Relaxed point defects in WS4B2 (P-6)

Each is one defect in a periodic cell, named by the atoms that it adds and removes. Nearby atoms may have rearranged, and its site needn't be the most stable one. Unless it was free, the lattice is the bulk crystal's, which may come from another functional.

One S vacancy (B42S83W21, charge +2), loosely relaxed in r2SCAN+rVV10:
146
Lattice="0 0 13.6322 12.291 7.0962 0 0 14.1924 0" pbc="T T T"
W 2.339 2.027 0.008
W 4.674 4.059 0.004
W 1.751 5.076 0
W 7.019 6.079 0
W 4.093 7.098 0
W 12.287 7.098 0.003
W 1.172 8.117 -0.001
W 9.364 8.114 0
W 6.435 9.119 0
W 3.511 10.141 0.003
W 11.706 10.142 0.001
W 0.577 11.152 0.002
W 8.771 11.152 0
W 5.844 12.17 0.006
W 2.92 13.179 0.013
W 11.118 13.176 -0.001
W 8.19 14.194 0.003
W 5.263 15.212 0.016
W 10.535 16.218 0
W 7.61 17.234 0.004
W 9.942 19.265 0.001
S 0.576 1.69 1.591
S 2.915 3.723 1.587
S 8.189 4.734 1.592
S 5.261 5.75 1.59
S 2.338 6.764 1.589
S 10.531 6.761 1.59
S 7.609 7.769 1.583
S 4.678 8.784 1.59
S 1.75 9.807 1.585
S 9.944 9.808 1.584
S 7.013 10.81 1.584
S 4.091 11.826 1.598
S 12.286 11.83 1.591
S 1.157 12.839 1.595
S 9.358 12.843 1.588
S 6.438 13.856 1.596
S 3.505 14.87 1.615
S 11.707 14.865 1.582
S 8.778 15.88 1.591
S 5.851 16.909 1.592
S 11.108 17.907 1.585
S 0.614 3.029 5.111
S 3.509 4.036 5.12
S 6.425 5.051 5.108
S 1.17 6.095 5.101
S 9.346 6.073 5.094
S 4.103 7.11 5.091
S 7.021 8.112 5.108
S 1.758 9.121 5.1
S 9.971 9.11 5.115
S 4.682 10.159 5.107
S 7.63 11.144 5.102
S 2.348 12.188 5.111
S 10.546 12.161 5.093
S 5.261 13.191 5.113
S 0.019 14.194 5.108
S 8.214 14.185 5.097
S 11.12 15.209 5.101
S 5.837 16.198 5.119
S 8.783 17.234 5.091
S 11.703 18.241 5.107
B 2.92 5.795 5.939
B 5.849 6.756 5.944
B 0.577 7.782 5.94
B 8.776 7.765 5.946
B 3.513 8.797 5.944
B 6.441 9.803 5.945
B 1.15 10.782 5.94
B 9.386 10.807 5.945
B 12.282 11.865 5.94
B 7.075 12.823 5.94
B 9.966 13.851 5.939
B 7.659 15.87 5.938
B 10.529 16.887 5.94
B 8.184 18.912 5.944
B 11.08 19.906 5.939
B 2.242 3.001 6.029
B 5.265 3.706 5.97
B 11.72 8.779 5.967
B 4.097 11.837 5.968
B 1.544 13.611 6.03
B 4.996 14.801 6.032
B 2.343 2.704 7.692
B 5.274 3.716 7.697
B 2.931 5.761 7.674
B 5.851 6.757 7.672
B 0.581 7.775 7.669
B 8.775 7.765 7.671
B 3.514 8.789 7.671
B 11.706 8.782 7.696
B 6.441 9.801 7.671
B 1.171 10.802 7.673
B 9.376 10.809 7.67
B 4.1 11.823 7.696
B 12.288 11.833 7.673
B 7.039 12.83 7.674
B 1.752 13.851 7.693
B 9.958 13.85 7.669
B 4.681 14.862 7.692
B 7.625 15.878 7.673
B 10.531 16.892 7.668
B 8.191 18.916 7.671
B 11.104 19.932 7.673
S 0.586 3.047 8.512
S 3.519 4.064 8.506
S 6.444 5.07 8.517
S 1.172 6.087 8.502
S 9.357 6.077 8.512
S 4.101 7.103 8.513
S 12.284 7.091 8.514
S 7.021 8.112 8.503
S 1.758 9.118 8.505
S 9.949 9.116 8.51
S 4.688 10.137 8.517
S 7.623 11.147 8.505
S 2.344 12.158 8.513
S 10.543 12.163 8.511
S 5.277 13.171 8.512
S 8.205 14.188 8.505
S 2.924 15.205 8.463
S 11.119 15.208 8.503
S 5.862 16.213 8.506
S 8.782 17.234 8.512
S 11.707 18.245 8.496
S 0.585 1.69 12.047
S 8.192 4.733 12.043
S 5.263 5.749 12.045
S 2.341 6.765 12.042
S 10.536 6.763 12.045
S 7.612 7.772 12.049
S 4.68 8.789 12.044
S 1.755 9.812 12.049
S 9.949 9.81 12.048
S 4.093 11.835 12.049
S 12.29 11.83 12.042
S 1.168 12.845 12.049
S 9.358 12.846 12.045
S 11.709 14.869 12.048
S 8.778 15.883 12.046
S 11.113 17.911 12.048
S 2.919 3.717 12.052
S 7.013 10.816 12.052
S 6.434 13.863 12.053
S 3.515 14.868 12.057
S 5.851 16.902 12.056

One S vacancy (B42S83W21, charge -2), loosely relaxed in r2SCAN+rVV10:
146
Lattice="0 0 13.6322 12.291 7.0962 0 0 14.1924 0" pbc="T T T"
W 0.003 0.022 0.025
W 4.653 4.064 0.031
W 7.028 6.093 0.047
W 4.063 7.071 0.023
W 9.392 8.147 0.027
W 6.437 9.119 0.029
W 3.511 10.126 0.018
W 0.58 11.155 0.019
W 5.86 12.159 0.01
W 2.933 13.168 0.012
W 5.273 15.207 0.017
W 10.531 16.213 0
W 7.603 17.241 0.033
W 9.952 19.272 0.041
S 10.078 9.906 1.547
S 9.464 12.837 1.544
S 11.698 14.754 1.541
S 0.612 1.768 1.6
S 2.831 3.701 1.598
S 8.194 4.736 1.635
S 5.244 5.75 1.624
S 2.236 6.659 1.553
S 10.548 6.789 1.622
S 7.637 7.8 1.621
S 4.661 8.765 1.612
S 1.735 9.766 1.578
S 7.059 10.82 1.583
S 4.102 11.817 1.605
S 1.172 12.85 1.607
S 6.459 13.847 1.603
S 3.517 14.862 1.589
S 8.785 15.869 1.6
S 5.834 16.903 1.612
S 11.122 17.887 1.609
S 0.002 0 5.108
S 0.586 3.047 5.106
S 3.518 4.058 5.115
S 6.442 5.069 5.113
S 1.168 6.08 5.107
S 9.363 6.081 5.113
S 4.097 7.097 5.109
S 7.019 8.114 5.123
S 1.758 9.12 5.12
S 9.949 9.118 5.113
S 4.683 10.142 5.116
S 7.613 11.154 5.12
S 2.347 12.164 5.114
S 10.54 12.163 5.105
S 5.266 13.177 5.115
S 8.193 14.193 5.107
S 2.924 15.209 5.119
S 11.117 15.21 5.113
S 5.853 16.215 5.122
S 8.778 17.238 5.111
S 11.713 18.251 5.12
B 2.338 2.708 5.947
B -0.001 4.731 5.95
B 2.924 5.748 5.947
B 0.582 7.768 5.948
B 11.708 8.785 5.945
B 9.369 10.812 5.948
B 9.947 13.852 5.944
B 10.534 16.899 5.948
B 5.27 3.716 5.951
B 8.193 4.731 5.952
B 5.849 6.757 5.952
B 8.777 7.769 5.951
B 3.513 8.784 5.952
B 6.436 9.804 5.955
B 1.175 10.812 5.953
B 4.097 11.827 5.955
B 7.023 12.844 5.951
B 1.753 13.853 5.95
B 4.679 14.865 5.954
B 7.611 15.88 5.951
B 11.12 19.94 5.95
B 2.338 2.707 7.671
B 5.269 3.716 7.675
B -0.001 4.731 7.673
B 8.193 4.731 7.676
B 2.924 5.748 7.673
B 5.849 6.757 7.678
B 0.582 7.768 7.672
B 8.777 7.77 7.676
B 3.513 8.783 7.678
B 11.708 8.785 7.671
B 6.436 9.804 7.679
B 1.174 10.812 7.676
B 9.369 10.813 7.673
B 4.097 11.827 7.679
B 7.023 12.844 7.677
B 1.753 13.853 7.676
B 9.947 13.852 7.67
B 4.679 14.866 7.677
B 7.61 15.881 7.676
B 10.533 16.899 7.672
B 11.12 19.939 7.676
S 0.001 0.001 8.515
S 0.586 3.044 8.511
S 3.516 4.059 8.504
S 6.441 5.068 8.516
S 1.169 6.082 8.512
S 9.364 6.081 8.515
S 4.097 7.096 8.518
S 7.021 8.113 8.51
S 1.755 9.118 8.508
S 9.952 9.12 8.506
S 4.682 10.14 8.518
S 7.616 11.155 8.509
S 2.345 12.165 8.517
S 10.538 12.165 8.511
S 5.267 13.178 8.517
S 8.196 14.194 8.515
S 2.922 15.211 8.507
S 11.115 15.208 8.5
S 5.853 16.216 8.509
S 8.78 17.237 8.514
S 11.711 18.249 8.507
S 12.284 11.837 11.887
S 0.586 1.671 12.015
S 2.936 3.716 12.032
S 2.329 6.727 12.04
S 9.99 9.816 12.05
S 9.322 12.863 11.978
S 3.538 14.842 12.042
S 11.692 14.906 11.99
S 8.191 4.749 12.086
S 5.269 5.753 12.087
S 10.533 6.773 12.085
S 7.627 7.776 12.088
S 4.675 8.76 12.074
S 1.752 9.804 12.06
S 7.018 10.796 12.057
S 4.099 11.811 12.058
S 1.162 12.847 12.065
S 6.435 13.858 12.05
S 8.763 15.903 12.057
S 5.848 16.918 12.078
S 11.105 17.928 12.069
W 11.123 13.153 13.471
W 2.35 2.005 13.615
W 1.643 4.944 13.583
W 1.128 8.089 13.608
W 11.87 10.229 13.575
W 8.801 11.197 13.604
W 8.196 14.188 13.626

One S vacancy (B42S83W21, charge +1, atomic moments summing to 0.4 μB), loosely relaxed in r2SCAN+rVV10:
146
Lattice="0 0 13.6322 12.291 7.0962 0 0 14.1924 0" pbc="T T T"
W 2.337 2.026 0.01
W 4.668 4.059 0.005
W 1.75 5.075 0.002
W 7.016 6.08 0.001
W 4.09 7.097 0.001
W 12.289 7.101 0.004
W 1.17 8.119 0.001
W 9.365 8.116 0.001
W 6.431 9.123 0.001
W 3.512 10.145 0.004
W 11.707 10.142 0.001
W 0.578 11.158 0.002
W 8.77 11.156 0.002
W 5.84 12.171 0.006
W 2.918 13.182 0.014
W 11.118 13.173 0
W 8.184 14.194 0.004
W 5.258 15.213 0.016
W 10.533 16.218 0.001
W 7.604 17.235 0.005
W 9.943 19.269 0.002
S 0.578 1.692 1.591
S 2.913 3.721 1.586
S 8.192 4.735 1.59
S 5.26 5.75 1.588
S 2.338 6.765 1.588
S 10.535 6.764 1.588
S 7.611 7.772 1.58
S 4.677 8.785 1.588
S 1.751 9.81 1.584
S 9.947 9.812 1.581
S 7.013 10.814 1.582
S 4.09 11.83 1.597
S 12.287 11.831 1.591
S 1.159 12.844 1.593
S 9.359 12.847 1.586
S 6.437 13.86 1.594
S 3.503 14.873 1.61
S 11.708 14.867 1.581
S 8.778 15.883 1.588
S 5.85 16.909 1.59
S 11.111 17.909 1.582
S 0.615 3.026 5.104
S 3.508 4.03 5.114
S 6.429 5.05 5.108
S 1.172 6.085 5.099
S 9.353 6.073 5.099
S 4.102 7.104 5.095
S 7.022 8.111 5.111
S 1.759 9.119 5.105
S 9.972 9.11 5.115
S 4.682 10.157 5.108
S 7.627 11.146 5.106
S 2.35 12.19 5.106
S 10.546 12.161 5.096
S 5.257 13.193 5.107
S 0.026 14.195 5.103
S 8.207 14.187 5.096
S 11.122 15.208 5.106
S 5.834 16.195 5.113
S 8.785 17.233 5.096
S 11.711 18.246 5.108
B 2.923 5.776 5.94
B 5.85 6.753 5.944
B 0.582 7.775 5.941
B 8.779 7.764 5.945
B 3.515 8.791 5.944
B 6.44 9.803 5.945
B 1.165 10.793 5.942
B 9.382 10.807 5.944
B 12.287 11.849 5.941
B 7.057 12.83 5.94
B 9.961 13.849 5.94
B 7.647 15.873 5.939
B 10.536 16.892 5.941
B 8.188 18.913 5.945
B 11.096 19.918 5.941
B 2.253 2.964 6.022
B 5.264 3.704 5.967
B 11.722 8.778 5.965
B 4.097 11.836 5.966
B 1.575 13.643 6.021
B 4.956 14.808 6.023
B 2.34 2.712 7.688
B 5.273 3.713 7.689
B 0 4.731 7.671
B 2.931 5.752 7.671
B 5.852 6.755 7.67
B 0.584 7.769 7.667
B 8.778 7.765 7.67
B 3.516 8.786 7.67
B 11.711 8.781 7.689
B 6.44 9.801 7.67
B 1.178 10.807 7.671
B 9.375 10.809 7.669
B 4.1 11.825 7.689
B 7.032 12.835 7.671
B 1.748 13.843 7.69
B 9.954 13.85 7.668
B 4.69 14.86 7.689
B 7.62 15.88 7.67
B 10.536 16.895 7.667
B 8.193 18.917 7.67
B 11.114 19.936 7.672
S 0.584 3.045 8.523
S 3.523 4.062 8.516
S 6.445 5.067 8.513
S 1.173 6.082 8.505
S 9.362 6.076 8.509
S 4.101 7.098 8.511
S 12.286 7.094 8.526
S 7.022 8.111 8.5
S 1.759 9.117 8.502
S 9.951 9.116 8.506
S 4.687 10.137 8.514
S 7.621 11.15 8.502
S 2.349 12.156 8.525
S 10.544 12.163 8.509
S 5.275 13.169 8.523
S 8.202 14.189 8.506
S 2.926 15.206 8.455
S 11.12 15.207 8.5
S 5.863 16.215 8.515
S 8.784 17.233 8.509
S 11.713 18.247 8.498
S 0.583 1.69 12.049
S 8.189 4.731 12.047
S 5.259 5.746 12.048
S 2.336 6.762 12.045
S 10.535 6.763 12.047
S 4.675 8.787 12.048
S 12.287 11.83 12.043
S 9.356 12.848 12.049
S 2.914 3.714 12.055
S 7.609 7.772 12.053
S 1.752 9.81 12.051
S 9.947 9.811 12.052
S 7.01 10.817 12.054
S 4.088 11.835 12.052
S 1.166 12.846 12.051
S 6.43 13.863 12.057
S 3.51 14.868 12.064
S 11.706 14.867 12.051
S 8.774 15.882 12.05
S 5.845 16.902 12.06
S 11.111 17.91 12.052

One interstitial W atom (B42S84W22, charge +2), loosely relaxed in r2SCAN+rVV10:
148
Lattice="0 0 13.6322 12.291 7.0962 0 0 14.1924 0" pbc="T T T"
S 0.595 1.698 1.519
S 10.523 6.763 1.519
S 1.172 12.829 1.518
S 2.929 3.718 1.57
S 5.27 5.749 1.579
S 2.343 6.757 1.581
S 7.609 7.778 1.569
S 4.679 8.786 1.581
S 1.753 9.799 1.57
S 9.947 9.813 1.563
S 7.018 10.814 1.571
S 4.102 11.828 1.575
S 12.288 11.833 1.574
S 9.362 12.845 1.574
S 6.443 13.857 1.574
S 3.524 14.866 1.566
S 11.709 14.865 1.572
S 8.779 15.878 1.574
S 5.855 16.903 1.572
S 11.111 17.902 1.565
S 8.192 18.919 1.573
W -0.001 0 2.933
S 0.582 3.045 5.143
S 3.512 4.053 5.127
S 6.44 5.064 5.116
S 1.169 6.084 5.117
S 9.366 6.075 5.142
S 4.099 7.096 5.113
S 7.028 8.108 5.127
S 1.758 9.126 5.127
S 9.96 9.113 5.147
S 4.688 10.139 5.116
S 7.618 11.152 5.12
S 2.35 12.167 5.143
S 10.54 12.168 5.116
S 5.271 13.174 5.116
S 8.196 14.192 5.109
S 2.916 15.204 5.146
S 11.118 15.211 5.12
S 5.853 16.213 5.12
S 8.777 17.235 5.116
S 11.713 18.259 5.146
S 0.002 14.192 5.325
B 2.341 2.711 5.974
B 5.269 3.711 5.956
B 2.925 5.749 5.956
B 5.85 6.752 5.956
B 0.581 7.772 5.956
B 8.773 7.765 5.974
B 3.518 8.783 5.956
B 11.688 8.848 6.026
B 6.442 9.802 5.956
B 1.18 10.808 5.974
B 9.366 10.827 5.958
B 4.116 11.821 5.964
B 12.286 11.844 5.965
B 7.029 12.843 5.952
B 1.821 13.837 6.025
B 9.944 13.856 5.952
B 4.695 14.859 5.958
B 7.61 15.874 5.952
B 10.523 16.888 5.957
B 8.181 18.908 5.964
B 11.076 19.888 6.025
B 2.341 2.709 7.701
B 5.27 3.713 7.681
B -0.001 4.739 7.692
B 2.926 5.749 7.683
B 5.849 6.753 7.683
B 0.582 7.771 7.681
B 8.774 7.766 7.7
B 3.518 8.783 7.683
B 11.704 8.803 7.747
B 6.44 9.801 7.681
B 1.178 10.809 7.7
B 9.367 10.816 7.687
B 4.107 11.822 7.692
B 7.027 12.843 7.68
B 1.774 13.847 7.747
B 9.946 13.854 7.68
B 4.686 14.863 7.687
B 7.611 15.876 7.68
B 10.531 16.894 7.686
B 8.187 18.916 7.692
B 11.107 19.924 7.746
S 0.592 3.06 8.548
S 3.52 4.061 8.516
S 6.437 5.065 8.522
S 1.171 6.087 8.522
S 9.347 6.076 8.547
S 4.099 7.096 8.522
S 7.017 8.111 8.516
S 1.761 9.115 8.516
S 9.938 9.125 8.538
S 4.689 10.136 8.522
S 7.615 11.155 8.512
S 2.358 12.151 8.548
S 10.537 12.168 8.522
S 5.273 13.176 8.522
S 8.196 14.192 8.52
S 2.937 15.216 8.537
S 11.117 15.207 8.511
S 5.857 16.214 8.511
S 8.778 17.232 8.521
S 11.713 18.235 8.537
S 0.002 14.192 8.561
S 0.597 1.715 11.992
S 2.93 3.728 12.028
S 0.003 4.744 12.021
S 8.182 4.728 12.021
S 5.267 5.751 12.034
S 2.346 6.758 12.032
S 10.509 6.758 11.992
S 7.6 7.773 12.03
S 4.679 8.784 12.033
S 1.762 9.794 12.029
S 9.945 9.817 12.013
S 7.018 10.812 12.035
S 4.106 11.82 12.023
S 1.186 12.82 11.993
S 9.362 12.844 12.03
S 6.442 13.857 12.031
S 3.529 14.866 12.013
S 11.712 14.866 12.034
S 8.779 15.879 12.031
S 5.852 16.904 12.033
S 11.11 17.898 12.01
W 0.001 0 13.506
W 2.368 2.024 13.602
W 4.683 4.061 13.619
W 1.753 5.07 13.62
W 7.025 6.084 13.62
W 4.095 7.097 13.624
W 1.174 8.107 13.62
W 9.359 8.135 13.603
W 6.433 9.124 13.62
W 3.513 10.139 13.621
W 11.692 10.152 13.602
W 0.566 11.132 13.602
W 8.776 11.155 13.618
W 5.853 12.167 13.618
W 2.946 13.185 13.603
W 11.12 13.18 13.617
W 8.194 14.191 13.618
W 5.271 15.209 13.617
W 10.536 16.216 13.617
W 7.609 17.231 13.617
W 9.946 19.24 13.602

One interstitial W atom (B42S84W22, charge -2), loosely relaxed in r2SCAN+rVV10:
148
Lattice="0 0 13.6322 12.291 7.0962 0 0 14.1924 0" pbc="T T T"
W 2.365 1.994 0.003
W 4.707 4.02 0.002
W 1.782 5.048 0.001
W 7.043 6.053 0.001
W 4.128 7.073 0.001
W 1.203 8.088 0.001
W 9.399 8.09 0.001
W 6.471 9.1 0.001
W 3.551 10.117 0.002
W 11.735 10.119 0.001
W 0.613 11.133 0.001
W 8.801 11.131 0.001
W 5.883 12.144 0.001
W 11.152 13.148 0
W 2.961 13.154 0.002
W 0.031 14.166 0.001
W 8.225 14.17 0.001
W 5.303 15.187 0.006
W 10.567 16.191 0.001
W 7.635 17.203 0.004
W 9.979 19.235 0.002
S 0.613 1.663 1.593
S 2.952 3.685 1.587
S 0.031 4.706 1.594
S 5.293 5.717 1.591
S 2.373 6.734 1.59
S 10.566 6.735 1.592
S 7.642 7.744 1.583
S 4.713 8.759 1.59
S 1.787 9.782 1.583
S 9.977 9.783 1.586
S 7.047 10.787 1.587
S 4.129 11.806 1.595
S 1.2 12.819 1.592
S 9.392 12.817 1.587
S 6.47 13.832 1.593
S 3.551 14.841 1.592
S 11.739 14.838 1.586
S 8.809 15.854 1.592
S 5.887 16.876 1.593
S 11.145 17.881 1.587
S 8.224 18.898 1.59
S 8.326 14.066 5.044
S 2.701 15.252 5.049
S 0.502 3.084 5.097
S 3.4 4.168 5.143
S 6.394 5.135 5.117
S 9.323 6.032 5.12
S 1.118 6.132 5.114
S 4.074 7.127 5.115
S 7.014 8.113 5.122
S 1.765 9.147 5.126
S 9.958 9.057 5.123
S 4.707 10.134 5.119
S 7.7 11.059 5.093
S 10.572 12.117 5.11
S 2.393 12.187 5.127
S 5.416 13.093 5.126
S 11.116 15.216 5.125
S 5.558 16.418 5.076
S 8.752 17.2 5.101
S 11.726 18.253 5.125
S 12.25 21.256 5.12
B 6.471 9.789 5.949
B 9.409 10.742 5.949
B 7.117 12.707 5.935
B 9.989 13.781 5.94
B 10.512 16.91 5.946
B 2.232 2.737 5.956
B 5.148 3.878 5.966
B 8.123 4.692 5.953
B 2.847 5.819 5.953
B 5.836 6.793 5.953
B 8.758 7.729 5.951
B 0.562 7.808 5.95
B 3.526 8.802 5.95
B 11.696 8.767 5.952
B 1.204 10.842 5.95
B 4.185 11.822 5.96
B 12.266 11.831 5.952
B 1.706 13.849 5.957
B 4.211 15.672 6.019
B 8.01 15.665 5.999
B 11.082 19.916 5.951
W 6.025 14.832 6.842
B 4.202 15.685 7.639
B 8.016 15.68 7.614
B 2.235 2.737 7.683
B 5.147 3.882 7.688
B 8.124 4.693 7.675
B 2.845 5.821 7.679
B 5.836 6.794 7.678
B 8.758 7.729 7.676
B 0.56 7.809 7.675
B 3.526 8.801 7.677
B 11.695 8.768 7.679
B 6.47 9.79 7.677
B 9.408 10.743 7.674
B 1.203 10.841 7.677
B 4.182 11.817 7.67
B 12.264 11.833 7.676
B 7.111 12.706 7.682
B 1.704 13.849 7.678
B 9.984 13.783 7.675
B 10.512 16.911 7.675
B 11.082 19.916 7.675
S 0.496 3.088 8.536
S 3.395 4.176 8.498
S 6.398 5.141 8.519
S 9.324 6.032 8.507
S 1.115 6.135 8.514
S 4.073 7.129 8.514
S 7.015 8.116 8.507
S 1.763 9.146 8.5
S 9.956 9.06 8.503
S 4.704 10.131 8.508
S 7.7 11.065 8.529
S 10.566 12.122 8.512
S 2.39 12.183 8.503
S 5.41 13.079 8.516
S 11.111 15.216 8.496
S 8.754 17.201 8.519
S 11.725 18.251 8.499
S 12.246 21.255 8.51
S 8.316 14.079 8.57
S 2.689 15.251 8.599
S 5.542 16.425 8.599
S 0.613 1.666 12.043
S 2.953 3.688 12.049
S 0.031 4.707 12.041
S 5.293 5.719 12.046
S 2.374 6.736 12.044
S 10.565 6.737 12.044
S 4.714 8.761 12.045
S 9.977 9.785 12.049
S 7.047 10.789 12.046
S 4.129 11.809 12.043
S 1.2 12.822 12.043
S 9.392 12.819 12.048
S 6.469 13.837 12.045
S 3.551 14.845 12.049
S 11.74 14.84 12.049
S 8.811 15.857 12.044
S 5.888 16.878 12.048
S 11.146 17.883 12.046
S 8.224 18.898 12.048
S 7.643 7.746 12.052
S 1.787 9.784 12.052

One interstitial W atom (B42S84W22, charge -4), loosely relaxed in r2SCAN+rVV10:
148
Lattice="0 0 13.6322 12.291 7.0962 0 0 14.1924 0" pbc="T T T"
W 6.953 5.966 0.005
W 4.061 6.999 0
W 9.33 8.006 0.001
W 5.816 12.073 -0.001
W 8.128 14.093 0.002
W 10.467 16.137 0.003
W 9.89 19.149 0
W 7.624 17.158 0.1
S 0.554 1.6 1.584
S 2.882 3.626 1.566
S 5.22 5.648 1.618
S 2.3 6.662 1.582
S 10.508 6.659 1.581
S 7.565 7.674 1.582
S 4.638 8.693 1.584
S 1.706 9.713 1.571
S 9.913 9.707 1.575
S 6.979 10.71 1.579
S 4.053 11.737 1.582
S 12.253 11.736 1.577
S 1.123 12.749 1.578
S 9.318 12.735 1.584
S 6.402 13.759 1.614
S 3.487 14.76 1.562
S 11.672 14.777 1.572
S 11.062 17.811 1.61
S 5.718 16.787 1.721
S 8.183 4.755 1.824
S 8.818 15.662 1.832
W 7.603 17.128 2.979
S 6.088 16.472 4.94
S 0.609 3.113 5.112
S 3.567 4.12 5.109
S 6.479 5.228 5.14
S 1.197 6.149 5.107
S 9.373 6.173 5.133
S 4.125 7.166 5.119
S 12.266 7.164 5.113
S 7.047 8.221 5.142
S 1.787 9.197 5.12
S 9.967 9.214 5.133
S 4.702 10.182 5.124
S 7.623 11.252 5.139
S 2.377 12.249 5.119
S 10.558 12.251 5.116
S 5.275 13.239 5.135
S 8.217 14.279 5.14
S 2.918 15.259 5.127
S 11.146 15.294 5.105
S 8.8 17.348 5.134
S 11.754 18.348 5.108
B 2.384 2.762 5.944
B 5.357 3.827 5.906
B 0.018 4.803 5.941
B 2.969 5.802 5.939
B 0.61 7.848 5.938
B 11.724 8.858 5.949
B 1.212 10.905 5.942
B 10.607 17.003 5.916
B 8.211 4.864 5.984
B 5.88 6.878 5.978
B 8.794 7.858 5.967
B 3.542 8.844 5.951
B 6.452 9.894 5.966
B 9.378 10.902 5.957
B 4.132 11.939 5.967
B 7.031 12.942 5.979
B 1.784 13.947 5.956
B 9.968 13.942 5.952
B 7.649 15.987 5.966
B 11.126 20.033 5.954
B 4.376 14.584 6.081
B 5.335 3.777 7.637
B 10.568 17.001 7.645
B 2.373 2.775 7.667
B 0.016 4.808 7.664
B 8.212 4.831 7.696
B 2.962 5.805 7.663
B 5.877 6.854 7.695
B 0.607 7.848 7.661
B 8.797 7.855 7.69
B 3.537 8.848 7.677
B 11.728 8.862 7.674
B 6.455 9.89 7.69
B 1.204 10.902 7.666
B 9.383 10.901 7.679
B 4.127 11.927 7.683
B 7.038 12.936 7.702
B 1.783 13.945 7.676
B 9.969 13.945 7.676
B 4.544 14.778 7.665
B 7.616 15.983 7.685
B 11.132 20.027 7.679
S 0.607 3.126 8.501
S 3.561 4.121 8.476
S 6.459 5.155 8.513
S 1.194 6.153 8.495
S 9.384 6.171 8.531
S 4.112 7.163 8.52
S 12.289 7.171 8.517
S 7.047 8.208 8.526
S 1.778 9.197 8.494
S 9.977 9.213 8.506
S 4.698 10.198 8.52
S 7.639 11.241 8.521
S 2.366 12.247 8.514
S 10.564 12.254 8.508
S 8.22 14.286 8.525
S 2.903 15.293 8.542
S 11.145 15.303 8.489
S 5.921 16.343 8.519
S 8.824 17.324 8.502
S 11.739 18.333 8.493
S 5.288 13.229 8.563
S 0.551 1.599 12.025
S 2.897 3.615 12.036
S 5.227 5.66 12.032
S 2.309 6.668 12.029
S 10.49 6.654 12.043
S 7.577 7.657 12.049
S 4.64 8.688 12.038
S 1.704 9.717 12.045
S 9.909 9.7 12.044
S 6.976 10.71 12.04
S 4.061 11.733 12.033
S 12.245 11.738 12.031
S 1.115 12.744 12.033
S 9.32 12.755 12.036
S 6.407 13.751 12.03
S 3.492 14.772 12.039
S 11.652 14.78 12.048
S 11.064 17.814 12.036
S 8.696 15.81 12.08
S 5.881 16.822 12.104
S 8.128 18.798 12.072
W 2.307 1.926 13.621
W 4.653 4.004 13.62
W 1.715 4.978 13.614
W 1.138 8.012 13.618
W 6.398 9.021 13.625
W 3.472 10.047 13.625
W 11.672 10.043 13.62
W 0.525 11.06 13.629
W 8.736 11.053 13.621
W 2.88 13.078 13.616
W 11.075 13.085 13.627
W 5.269 15.079 13.616
W 12.254 21.204 13.619
